Relaxed point defects in Bi2SiSe4 (R-3m)

Each is one defect in a periodic cell, named by the atoms that it adds and removes. Nearby atoms may have rearranged, and its site needn't be the most stable one. Unless it was free, the lattice is the bulk crystal's, which may come from another functional.

Si in place of one Se atom (Bi14Se27Si8, charge -1, atomic moments summing to 0.6 μB), loosely relaxed in r2SCAN+rVV10:
49
Lattice="-10.1352 3.5109 0 -2.027 10.5328 0 0 -4.6813 -13.0034" pbc="T T T"
Si -5.835 -1.268 -12.975
Si -8.315 2.377 -12.876
Si -2.176 5.682 -12.854
Si -6.049 5.812 -12.783
Se -4.077 0.101 -11.573
Se -8.167 0.035 -11.461
Se -10.113 3.454 -11.505
Se -6.137 3.592 -11.455
Se -2.075 3.577 -11.461
Se -4.065 6.904 -11.46
Se -7.969 7.082 -11.473
Bi -10.117 1.157 -9.504
Bi -6.129 1.173 -9.538
Bi -8.112 4.694 -9.523
Bi -4.071 4.666 -9.514
Bi -10.168 8.21 -9.523
Bi -2.062 1.184 -9.379
Bi -6.093 8.178 -9.418
Se -8.106 2.38 -7.886
Se -2.002 5.846 -7.874
Se -10.153 5.89 -7.873
Se -8.112 9.4 -7.869
Se -1.988 -1.127 -7.825
Se -4.063 2.305 -7.842
Se -6.089 5.892 -7.843
Se -6.161 3.475 -5.158
Se -10.111 3.583 -5.153
Se -4.043 -0.026 -5.134
Se -2.042 3.458 -5.133
Se -8.077 7.006 -5.129
Se -4.073 7.042 -5.103
Se -10.157 10.5 -5.114
Bi -1.977 1.123 -3.553
Bi -8.098 4.633 -3.61
Bi -6.094 1.185 -3.526
Bi -10.144 8.155 -3.481
Bi -6.041 8.171 -3.533
Bi -3.938 4.704 -3.414
Bi -1.974 8.045 -3.355
Se -4.036 2.384 -1.471
Si -2.017 5.841 -1.493
Se -10.202 5.934 -1.467
Se -8.27 9.404 -1.465
Se -10.111 12.759 -1.493
Se -5.899 5.885 -1.441
Se -4.041 9.239 -1.415
Si -1.93 3.689 -0.253
Si -3.921 6.705 -0.315
Si -10.231 10.446 -0.346

Se in place of one Bi atom (Bi13Se29Si7, charge +1), loosely relaxed in r2SCAN+rVV10:
49
Lattice="-10.1352 3.5109 0 -2.027 10.5328 0 0 -4.6813 -13.0034" pbc="T T T"
Si -6.331 5.948 -12.97
Si -4.187 2.5 -12.874
Si -8.231 2.377 -12.807
Se -4.303 -0.073 -11.61
Se -8.035 0.049 -11.547
Se -10.037 3.512 -11.503
Se -6.079 3.506 -11.538
Se -8.095 6.945 -11.525
Se -4.009 6.969 -11.461
Se -2.098 3.304 -11.367
Se -2.345 1.3 -9.7
Bi -6.182 1.179 -9.543
Bi -10.187 1.266 -9.457
Bi -4.057 4.755 -9.542
Bi -10.207 8.118 -9.357
Bi -6.131 8.258 -9.45
Bi -8.164 4.762 -9.319
Se -3.848 2.184 -8.066
Se -2.036 -0.956 -8.041
Se -8.106 9.397 -7.86
Se -8.106 2.349 -7.808
Se -6.012 5.898 -7.839
Se -2.032 5.866 -7.847
Se -10.049 5.917 -7.724
Se -4.023 -0.055 -5.174
Se -6.04 3.498 -5.158
Se -1.994 3.457 -5.153
Se -8.06 7.016 -5.209
Se -10.096 3.472 -5.085
Se -4.006 7.014 -5.125
Se -10.129 10.49 -5.126
Bi -8.042 4.67 -3.567
Bi -10.113 8.195 -3.568
Bi -6.07 8.201 -3.637
Bi -6.096 1.199 -3.487
Bi -2.053 1.164 -3.53
Bi -4.006 4.663 -3.515
Bi -1.985 8.201 -3.448
Se -8.006 2.348 -1.566
Se -4.053 2.363 -1.475
Se -1.923 5.712 -1.509
Se -5.972 5.794 -1.477
Se -8.101 9.427 -1.486
Se -10.216 5.737 -1.44
Se -3.987 9.339 -1.448
Si -2.01 3.572 -0.162
Si -6.148 3.821 -0.065
Si -9.987 10.46 -0.003
Si -2.313 10.623 -0.01

Se in place of one Bi atom (Bi13Se29Si7, charge -1), loosely relaxed in r2SCAN+rVV10:
49
Lattice="-10.1352 3.5109 0 -2.027 10.5328 0 0 -4.6813 -13.0034" pbc="T T T"
Si -8.352 2.503 -12.969
Si -5.975 -0.939 -12.862
Si -6.082 6.066 -12.948
Se -2.013 3.661 -11.661
Se -8.081 7.021 -11.571
Se -8.004 0.035 -11.478
Se -4.051 0.041 -11.504
Se -10.173 3.507 -11.547
Se -6.113 3.518 -11.466
Se -4.098 7.016 -11.516
Bi -6.099 1.157 -9.578
Bi -8.138 4.637 -9.59
Bi -4.059 4.646 -9.576
Bi -10.13 8.255 -9.529
Bi -10.251 1.218 -9.413
Bi -6.005 8.185 -9.397
Se -1.953 1.562 -9.085
Se -3.846 2.317 -7.853
Se -8.109 2.352 -7.908
Se -6.117 5.727 -7.926
Se -1.978 5.837 -7.921
Se -8.109 9.357 -7.874
Se -10.217 5.898 -7.824
Se -2.057 -1.54 -7.688
Se -4.056 -0.014 -5.154
Se -10.15 3.502 -5.161
Se -8.143 6.993 -5.162
Se -10.136 10.56 -5.178
Se -6.114 3.501 -5.14
Se -2.059 3.508 -5.116
Se -4.122 6.947 -5.116
Bi -6.099 1.15 -3.54
Bi -2.028 1.196 -3.503
Bi -8.124 4.668 -3.534
Bi -4.079 4.699 -3.463
Bi -10.147 8.199 -3.508
Bi -6.083 8.188 -3.52
Bi -2.018 8.19 -3.532
Se -8.175 2.291 -1.544
Se -4.008 2.306 -1.478
Se -2.082 5.841 -1.502
Se -6.041 5.858 -1.499
Se -10.162 5.989 -1.539
Se -4.047 9.306 -1.535
Se -8.188 9.393 -1.515
Si -2.006 3.53 -0.05
Si -4.09 6.963 -0.077
Si -2.066 10.278 -0.08
Si -10.062 10.635 -0.05

Se in place of one Bi atom (Bi13Se29Si7, charge -3), relaxed in r2SCAN+rVV10:
49
Lattice="-10.1352 3.5109 0 -2.027 10.5328 0 0 -4.6813 -13.0034" pbc="T T T"
Si -2.255 -1.219 -12.975
Si -9.784 -1.244 -12.948
Si -8.39 2.369 -12.925
Si -6.161 5.666 -12.949
Si -10.01 5.941 -12.94
Se -4.063 -0.167 -11.652
Se -1.795 3.697 -11.678
Se -8.025 0.041 -11.581
Se -10.159 3.492 -11.552
Se -6.068 3.541 -11.592
Se -8.092 6.923 -11.582
Se -4.045 7.043 -11.555
Bi -3.946 4.63 -9.674
Bi -10.213 1.23 -9.498
Bi -8.163 4.707 -9.428
Bi -10.089 8.118 -9.422
Bi -5.956 8.196 -9.439
Bi -5.968 1.274 -9.176
Se -3.036 2.013 -9.241
Se -6.008 5.816 -7.973
Se -2 -1.176 -7.927
Se -1.987 5.79 -7.927
Se -10.01 5.881 -7.864
Se -8.236 2.369 -7.828
Se -8.04 9.382 -7.829
Se -4.401 2.43 -7.273
Se -4.059 6.981 -5.193
Se -10.149 10.539 -5.178
Se -4.023 -0.066 -5.122
Se -1.977 3.435 -5.135
Se -10.148 3.53 -5.142
Se -6.154 3.498 -5.116
Se -8.096 7.012 -5.149
Bi -6.084 1.134 -3.528
Bi -1.995 1.151 -3.505
Bi -8.142 4.699 -3.499
Bi -4.029 4.677 -3.507
Bi -2.029 8.142 -3.498
Bi -10.106 8.178 -3.483
Bi -6.031 8.151 -3.527
Se -8.113 2.316 -1.604
Se -4.048 2.352 -1.584
Se -2.069 5.849 -1.604
Se -10.085 5.918 -1.594
Se -5.971 5.802 -1.527
Se -4.082 9.236 -1.534
Se -8.09 9.389 -1.543
Si -4.158 7.064 -0.175
Si -5.868 3.599 -0.009

Se in place of one Bi atom (Bi13Se29Si7, charge -5), loosely relaxed in r2SCAN+rVV10:
49
Lattice="-10.1352 3.5109 0 -2.027 10.5328 0 0 -4.6813 -13.0034" pbc="T T T"
Si -10.095 -0.928 -12.995
Si -1.893 -0.756 -12.465
Si -3.891 1.968 -12.477
Si -10.615 5.787 -12.461
Se -8.093 0.039 -11.704
Se -4.587 -0.29 -11.613
Se -9.655 3.207 -11.606
Se -1.999 4.141 -11.621
Se -1.912 -3.366 -11.425
Se -5.971 3.33 -11.422
Se -8.249 6.974 -11.386
Se -2.062 1.196 -10.941
Bi -4.06 4.619 -9.398
Bi -8.146 4.725 -9.426
Bi -10.085 8.152 -9.363
Bi -6.013 8.164 -9.387
Bi -10.191 1.163 -9.334
Bi -6.053 1.217 -9.297
Se -10.188 5.842 -7.971
Se -1.995 -1.141 -7.927
Se -3.977 2.294 -7.94
Se -8.099 2.389 -7.761
Se -6.075 5.841 -7.824
Se -2.05 5.817 -7.763
Se -8.035 9.33 -7.756
Se -10.215 3.481 -5.155
Se -1.948 3.489 -5.165
Se -8.121 7.066 -5.153
Se -10.171 10.625 -5.166
Se -4.06 -0.015 -5.092
Se -6.047 3.483 -5.135
Se -4.114 6.938 -5.131
Bi -6.104 1.192 -3.47
Bi -2.016 1.179 -3.458
Bi -8.124 4.683 -3.524
Bi -4.022 4.662 -3.51
Bi -10.127 8.218 -3.516
Bi -6.087 8.166 -3.459
Bi -2.048 8.206 -3.504
Se -8.285 2.398 -1.668
Se -9.997 6.016 -1.664
Se -6.02 5.659 -1.635
Se -4.152 9.43 -1.559
Se -4.058 2.202 -1.526
Se -2.016 5.85 -1.548
Se -7.983 9.423 -1.537
Si -6.097 10.546 -0.296
Si -6.303 3.525 -0.048
Si -7.966 6.935 -0.013

Se in place of one Bi atom (Bi13Se29Si7, charge -2, atomic moments summing to 0.7 μB), loosely relaxed in r2SCAN+rVV10:
49
Lattice="-10.1352 3.5109 0 -2.027 10.5328 0 0 -4.6813 -13.0034" pbc="T T T"
Si -9.804 -1.251 -12.934
Si -8.41 2.432 -12.934
Si -6.148 5.684 -12.914
Si -9.992 5.916 -12.931
Se -4.184 -0.15 -11.655
Se -1.783 3.719 -11.686
Se -8.007 0.017 -11.579
Se -10.162 3.55 -11.553
Se -6.075 3.535 -11.574
Se -8.075 6.943 -11.591
Se -4.005 6.971 -11.503
Bi -3.996 4.557 -9.596
Bi -10.234 1.212 -9.481
Se -2.942 1.921 -9.361
Bi -8.181 4.712 -9.408
Bi -10.111 8.11 -9.406
Bi -5.958 8.189 -9.414
Bi -6.06 1.235 -9.266
Se -1.985 -1.202 -7.893
Se -6.042 5.839 -7.942
Se -1.998 5.8 -7.919
Se -8.19 2.349 -7.831
Se -10.029 5.879 -7.82
Se -8.054 9.395 -7.841
Se -4.313 2.37 -7.428
Se -8.093 7.029 -5.152
Se -4.047 6.982 -5.175
Se -10.135 10.548 -5.183
Se -4.011 -0.06 -5.143
Se -1.991 3.439 -5.141
Se -10.129 3.524 -5.128
Se -6.125 3.503 -5.139
Bi -6.09 1.143 -3.558
Bi -2 1.162 -3.506
Bi -8.128 4.704 -3.511
Bi -4.022 4.676 -3.507
Bi -10.104 8.186 -3.495
Bi -6.027 8.167 -3.53
Bi -2.018 8.157 -3.488
Se -8.088 2.339 -1.617
Se -2.073 5.832 -1.565
Se -10.113 5.942 -1.578
Se -4.051 2.367 -1.543
Se -5.949 5.806 -1.497
Se -4.055 9.239 -1.531
Se -8.079 9.383 -1.53
Si -4.126 7.061 -0.155
Si -2.264 3.501 -0.023
Si -5.952 3.646 -0.024

Se in place of one Bi atom (Bi13Se29Si7, charge -4, atomic moments summing to 0.7 μB), loosely relaxed in r2SCAN+rVV10:
49
Lattice="-10.1352 3.5109 0 -2.027 10.5328 0 0 -4.6813 -13.0034" pbc="T T T"
Si -7.919 2.303 -12.966
Si -10.133 -0.842 -12.9
Si -3.961 1.886 -12.559
Si -1.788 -0.739 -12.539
Si -10.667 5.915 -12.468
Se -4.607 -0.342 -11.683
Se -8.086 0.039 -11.687
Se -9.646 3.222 -11.579
Se -2.01 4.182 -11.594
Se -1.831 -3.371 -11.477
Se -6 3.309 -11.446
Se -8.297 7.018 -11.417
Se -2.119 1.194 -10.993
Bi -4.069 4.619 -9.352
Bi -8.159 4.743 -9.415
Bi -10.1 8.152 -9.35
Bi -10.189 1.177 -9.318
Bi -6.043 1.222 -9.314
Bi -6.02 8.177 -9.347
Se -10.207 5.825 -7.973
Se -1.994 -1.126 -7.917
Se -3.976 2.293 -7.936
Se -8.088 2.408 -7.761
Se -2.065 5.811 -7.752
Se -6.078 5.857 -7.794
Se -7.999 9.325 -7.758
Se -1.95 3.472 -5.165
Se -10.182 10.598 -5.176
Se -4.035 -0.039 -5.11
Se -10.194 3.497 -5.141
Se -6.048 3.462 -5.116
Se -4.082 6.928 -5.126
Se -8.102 7.058 -5.136
Bi -6.099 1.172 -3.473
Bi -2.012 1.171 -3.452
Bi -4.009 4.644 -3.508
Bi -8.114 4.682 -3.51
Bi -10.148 8.202 -3.515
Bi -6.075 8.191 -3.493
Bi -2.046 8.196 -3.526
Se -8.19 2.368 -1.661
Se -10.042 5.972 -1.652
Se -6.013 5.624 -1.608
Se -2 5.865 -1.567
Se -4.114 2.199 -1.52
Se -7.964 9.368 -1.526
Se -4.116 9.453 -1.539
Si -6.095 10.517 -0.31
Si -6.39 3.535 -0.075

Se in place of one Si atom (Bi14Se29Si6, charge +4), loosely relaxed in r2SCAN+rVV10:
49
Lattice="-10.1352 3.5109 0 -2.027 10.5328 0 0 -4.6813 -13.0034" pbc="T T T"
Si -6.108 -0.808 -12.988
Si -3.734 2.357 -12.961
Si -7.915 2.421 -12.886
Si -6.211 5.915 -12.856
Si -10.069 5.659 -12.849
Se -2.247 -3.235 -11.653
Se -4.002 -0.051 -11.648
Se -7.946 0.136 -11.569
Se -1.801 3.248 -11.598
Se -10.099 3.627 -11.5
Se -6.051 3.557 -11.533
Se -8.207 6.866 -11.55
Bi -1.948 1.21 -9.47
Bi -8.114 4.675 -9.516
Bi -6.056 8.225 -9.464
Bi -10.139 1.135 -9.375
Bi -6.129 1.21 -9.429
Bi -4.045 4.664 -9.388
Bi -10.078 8.276 -9.425
Se -2.011 -1.211 -7.867
Se -4.043 2.421 -7.856
Se -10.103 5.927 -7.88
Se -6.019 5.869 -7.916
Se -8.116 2.31 -7.843
Se -2.007 5.858 -7.819
Se -8.115 9.41 -7.825
Se -10.127 10.465 -5.254
Se -4.046 -0.019 -5.228
Se -10.147 3.497 -5.209
Se -2.087 3.511 -5.172
Se -4.135 7.022 -5.203
Se -6.112 3.533 -5.093
Se -8.086 6.998 -5.084
Bi -6.136 1.055 -3.667
Bi -2.034 8.197 -3.71
Bi -2.056 1.212 -3.582
Bi -6.034 8.232 -3.613
Bi -8.116 4.684 -3.545
Bi -4.073 4.692 -3.543
Bi -10.166 8.193 -3.536
Se -4.106 2.378 -1.566
Se -6.164 5.901 -1.505
Se -3.798 9.348 -1.47
Se -8.306 9.37 -1.433
Se -10.127 12.247 -1.354
Se -1.947 5.638 -1.251
Se -10.592 6.113 -1.292
Se -9.867 3.562 -0.943
Si -2.458 3.321 -0.179

Se in place of one Si atom (Bi14Se29Si6, charge -2), loosely relaxed in r2SCAN+rVV10:
49
Lattice="-10.1352 3.5109 0 -2.027 10.5328 0 0 -4.6813 -13.0034" pbc="T T T"
Si -8.293 2.544 -12.989
Si -6.053 5.674 -12.97
Si -10.39 5.928 -12.959
Si -2.181 -1.398 -12.9
Si -6.111 -1.245 -12.76
Se -2.063 3.474 -11.581
Se -6.132 3.585 -11.49
Se -4.085 7.002 -11.536
Se -8.112 7.057 -11.451
Se -4.182 -0.053 -11.436
Se -8.013 -0.029 -11.38
Se -10.08 3.429 -11.419
Bi -6.138 1.095 -9.54
Bi -10.145 1.157 -9.495
Bi -2.058 1.194 -9.515
Bi -8.143 4.652 -9.463
Bi -10.155 8.202 -9.512
Bi -6.07 8.177 -9.542
Bi -4.091 4.663 -9.449
Se -2.021 -1.154 -7.898
Se -3.979 2.341 -7.878
Se -8.126 2.353 -7.857
Se -10.172 5.827 -7.876
Se -2.025 5.822 -7.863
Se -8.105 9.364 -7.882
Se -6.042 5.828 -7.837
Se -5.939 3.428 -5.172
Se -10.157 3.508 -5.231
Se -8.189 7.054 -5.206
Se -10.146 10.636 -5.198
Se -3.942 -0.005 -5.104
Se -2.019 3.445 -5.104
Se -4.015 6.992 -5.09
Bi -10.138 8.283 -3.65
Bi -5.952 1.14 -3.555
Bi -8.052 4.671 -3.645
Bi -1.939 1.148 -3.493
Bi -2.001 8.242 -3.539
Bi -4.055 4.678 -3.424
Bi -6.085 8.114 -3.401
Se -6.111 5.803 -1.59
Se -4.005 2.312 -1.487
Se -2.107 5.977 -1.472
Se -4.245 9.196 -1.476
Se -8.119 9.303 -1.494
Se -9.959 12.491 -1.451
Se -10.393 6.369 -1.412
Se -9.503 4.014 -1.283
Si -4.025 7.066 -0.134

Se in place of one Si atom (Bi14Se29Si6, charge -4), loosely relaxed in r2SCAN+rVV10:
49
Lattice="-10.1352 3.5109 0 -2.027 10.5328 0 0 -4.6813 -13.0034" pbc="T T T"
Si -3.941 2.246 -12.96
Si -8.22 2.477 -12.985
Si -6.137 -1.064 -12.943
Se -8.043 -0.083 -11.504
Se -2.144 3.471 -11.457
Se -4.112 -0.029 -11.44
Se -10.116 3.472 -11.444
Se -6.189 3.559 -11.42
Se -8.123 7.016 -11.446
Se -4.044 7.019 -11.4
Bi -10.134 1.156 -9.567
Bi -6.13 1.097 -9.498
Bi -2.066 1.226 -9.545
Bi -4.059 4.686 -9.547
Bi -10.169 8.183 -9.534
Bi -5.962 8.159 -9.543
Bi -8.135 4.682 -9.443
Se -1.943 -1.213 -7.897
Se -4.064 2.294 -7.883
Se -8.093 2.363 -7.856
Se -10.231 5.841 -7.865
Se -2.029 5.838 -7.897
Se -6.088 5.867 -7.864
Se -8.151 9.339 -7.905
Se -3.832 -0.168 -5.23
Se -8.36 6.97 -5.245
Se -10.09 10.889 -5.244
Se -2.14 3.449 -5.073
Se -10.149 3.525 -5.068
Se -6.109 3.613 -5.06
Se -3.951 6.995 -5.066
Bi -10.238 8.379 -3.871
Bi -5.865 1.19 -3.779
Bi -6.133 8.052 -3.783
Bi -4.067 4.672 -3.417
Bi -1.895 1.063 -3.168
Bi -8.278 4.67 -3.202
Bi -1.912 8.403 -3.243
Se -10.213 6.567 -1.642
Se -9.538 12.559 -1.563
Se -4.549 8.938 -1.522
Se -3.917 2.354 -1.435
Se -6.224 5.729 -1.362
Se -2.187 5.929 -1.38
Se -8.08 9.347 -1.406
Se -10.134 3.54 -1.324
Si -2.045 3.57 -0.085
Si -6.08 10.226 -0.055
Si -9.748 10.654 -0.02

Se in place of one Si atom (Bi14Se29Si6, charge +3, atomic moments summing to 0.6 μB), loosely relaxed in r2SCAN+rVV10:
49
Lattice="-10.1352 3.5109 0 -2.027 10.5328 0 0 -4.6813 -13.0034" pbc="T T T"
Si -9.794 5.747 -12.952
Si -6.292 5.984 -12.966
Si -8.118 2.358 -12.751
Si -3.135 2.052 -12.695
Se -2.076 -3.436 -11.779
Se -8.11 0.111 -11.57
Se -4.047 0.256 -11.616
Se -8.038 6.976 -11.581
Se -10.034 3.534 -11.483
Se -6.203 3.566 -11.398
Se -1.777 3.287 -11.303
Bi -6.124 1.286 -9.583
Bi -8.1 4.695 -9.551
Bi -4.018 4.643 -9.496
Bi -10.131 1.201 -9.422
Bi -1.995 1.156 -9.306
Bi -6.007 8.204 -9.315
Bi -10.027 8.269 -9.28
Se -8.113 2.38 -7.889
Se -4.082 2.443 -7.863
Se -6.001 5.879 -7.88
Se -10.127 5.931 -7.795
Se -1.961 5.865 -7.837
Se -7.989 9.429 -7.797
Se -1.967 -1.273 -7.711
Se -10.149 10.648 -5.259
Se -4.062 0.038 -5.175
Se -10.16 3.483 -5.205
Se -6.149 3.599 -5.17
Se -4.078 6.995 -5.186
Se -8.104 7.071 -5.239
Se -2.065 3.399 -5.08
Bi -6.135 8.205 -3.682
Bi -2.009 8.223 -3.673
Bi -6.139 1.182 -3.582
Bi -10.083 8.209 -3.645
Bi -2.022 1.17 -3.484
Bi -8.127 4.65 -3.525
Bi -4.168 4.718 -3.504
Se -8.103 2.424 -1.592
Se -6.206 5.816 -1.594
Se -8.116 9.465 -1.591
Se -3.975 2.368 -1.493
Se -10.244 6.151 -1.544
Se -1.985 5.657 -1.378
Se -4.108 8.476 -0.995
Se -2.788 10.316 -0.372
Si -2.058 3.339 -0.348
Si -6.427 3.761 -0.208

Se in place of one Si atom (Bi14Se29Si6, charge -1, atomic moments summing to 0.6 μB), loosely relaxed in r2SCAN+rVV10:
49
Lattice="-10.1352 3.5109 0 -2.027 10.5328 0 0 -4.6813 -13.0034" pbc="T T T"
Si -6.089 5.65 -12.997
Si -2.207 -1.419 -12.923
Si -10.438 5.894 -12.894
Si -6.132 -1.285 -12.767
Se -2.05 -3.44 -11.568
Se -2.029 3.464 -11.562
Se -4.099 -0.085 -11.452
Se -6.105 3.589 -11.492
Se -7.993 -0.049 -11.4
Se -10.092 3.467 -11.447
Se -8.134 7.031 -11.449
Bi -6.133 1.1 -9.565
Bi -10.145 1.165 -9.508
Bi -2.041 1.197 -9.517
Bi -10.149 8.206 -9.491
Bi -6.068 8.194 -9.533
Bi -8.127 4.663 -9.446
Bi -4.087 4.678 -9.434
Se -2.005 -1.165 -7.905
Se -8.099 2.336 -7.871
Se -3.982 2.378 -7.896
Se -10.141 5.83 -7.858
Se -2.014 5.853 -7.857
Se -8.09 9.392 -7.884
Se -6.025 5.829 -7.831
Se -10.158 3.516 -5.266
Se -5.974 3.449 -5.175
Se -8.194 7.089 -5.214
Se -10.146 10.638 -5.164
Se -3.975 -0.001 -5.126
Se -2.035 3.462 -5.112
Se -3.986 7.016 -5.061
Bi -8.087 4.698 -3.697
Bi -5.98 1.14 -3.575
Bi -10.155 8.276 -3.623
Bi -1.967 1.159 -3.546
Bi -2.018 8.278 -3.511
Bi -4.065 4.688 -3.408
Bi -6.098 8.109 -3.396
Se -6.133 5.805 -1.577
Se -3.986 2.326 -1.481
Se -2.092 5.975 -1.47
Se -4.259 9.18 -1.464
Se -8.11 9.293 -1.494
Se -10.389 6.297 -1.384
Se -9.493 3.9 -1.299
Se -9.906 12.468 -1.348
Si -4.074 7.073 -0.144
Si -8.278 7.196 -0.005
